Relaxed crystal structures

Sb3Se4 (C2/m), relaxed in r2SCAN+rVV10:
{"group": "C2/m", "cell": {"a": 7.668, "b": 3.958, "c": 12.992, "beta": 101.18}, "sites": [["Sb", "2a", 0, 0, 0], ["Sb", "4i", 0.4705, 0, 0.2779], ["Se", "4i", 0.1463, 0, 0.3917], ["Se", "4i", 0.2938, 0, 0.8706]]}

Pd3Se4 (C2/m), relaxed in r2SCAN+rVV10:
{"group": "I2/m", "cell": {"a": 6.359, "b": 3.819, "c": 11.171, "beta": 91.14}, "sites": [["Pd", "2a", 0, 0, 0], ["Pd", "4i", 0.9774, 0, 0.2616], ["Se", "4i", 0.3451, 0, 0.3615], ["Se", "4i", 0.3419, 0, 0.8857]]}

Co3Se4 (C2/m), relaxed in LDA:
{"group": "I2/m", "cell": {"a": 5.994, "b": 3.488, "c": 9.962, "beta": 92.44}, "sites": [["Co", "2a", 0, 0, 0], ["Co", "4i", 0.9817, 0, 0.2636], ["Se", "4i", 0.3427, 0, 0.3662], ["Se", "4i", 0.3341, 0, 0.8799]]}

Te3Se4 (R-3m), relaxed in r2SCAN+rVV10:
{"group": "R-3m", "cell": {"a": 4.36, "c": 33}, "sites": [["Te", "3a", 0, 0, 0], ["Te", "6c", 0, 0, 0.4308], ["Se", "6c", 0, 0, 0.1419], ["Se", "6c", 0, 0, 0.2849]]}

Po3Se4 (R-3m), relaxed in r2SCAN+rVV10:
{"group": "R-3m", "cell": {"a": 4.55, "c": 32.458}, "sites": [["Po", "3a", 0, 0, 0], ["Po", "6c", 0, 0, 0.4315], ["Se", "6c", 0, 0, 0.1375], ["Se", "6c", 0, 0, 0.2865]]}

Po3Se4 (C2/c), relaxed in r2SCAN+rVV10:
{"group": "C2/c", "cell": {"a": 22.735, "b": 4.564, "c": 7.936, "beta": 100.74}, "sites": [["Po", "4e", 0, 0.2061, 0.25], ["Po", "8f", 0.1454, 0.2956, 0.9771], ["Se", "8f", 0.0683, 0.2262, 0.6146], ["Se", "8f", 0.206, 0.3082, 0.3215]]}

Pt3Se4 (R-3m), relaxed in vdW-DF-cx:
{"group": "R-3m", "cell": {"a": 3.754, "c": 33.759}, "sites": [["Pt", "3a", 0, 0, 0], ["Pt", "6c", 0, 0, 0.1434], ["Se", "6c", 0, 0, 0.295], ["Se", "6c", 0, 0, 0.4428]]}

Po3Se4 (P2/c), relaxed in r2SCAN+rVV10:
{"group": "P2/c", "cell": {"a": 11.649, "b": 4.493, "c": 7.979, "beta": 98.42}, "sites": [["Po", "2e", 0, 0.2117, 0.75], ["Po", "4g", 0.2864, 0.2905, 0.1555], ["Se", "4g", 0.1339, 0.2183, 0.4431], ["Se", "4g", 0.3988, 0.2952, 0.8717]]}

Te3Se4 (C2/c), relaxed in r2SCAN+rVV10:
{"group": "C2/c", "cell": {"a": 24.71, "b": 4.42, "c": 7.588, "beta": 102.31}, "sites": [["Te", "4e", 0, 0.1725, 0.25], ["Te", "8f", 0.1444, 0.3041, 1.0004], ["Se", "8f", 0.065, 0.2053, 0.6325], ["Se", "8f", 0.2054, 0.3766, 0.3227]]}

Po3Se4 (P3121), relaxed in r2SCAN+rVV10:
{"group": "P3_121", "cell": {"a": 4.302, "c": 39.245}, "sites": [["Po", "3a", 0.3208, 0, "1/3"], ["Po", "6c", 0.662, 0.6549, 0.4308], ["Se", "6c", -0.0104, 0.1909, 0.3822], ["Se", "6c", 0.2001, -0.0346, 0.478]]}

Po3Se4 (P-1), relaxed in r2SCAN+rVV10:
{"group": "P-1", "cell": {"a": 4.162, "b": 4.24, "c": 13.267, "alpha": 93.49, "beta": 87.62, "gamma": 115.04}, "sites": [["Po", "1a", 0, 0, 0], ["Po", "2i", 0.5376, 0.4528, 0.2943], ["Se", "2i", 0.0802, 0.5616, 0.1463], ["Se", "2i", 0.9044, 0.2637, 0.4349]]}
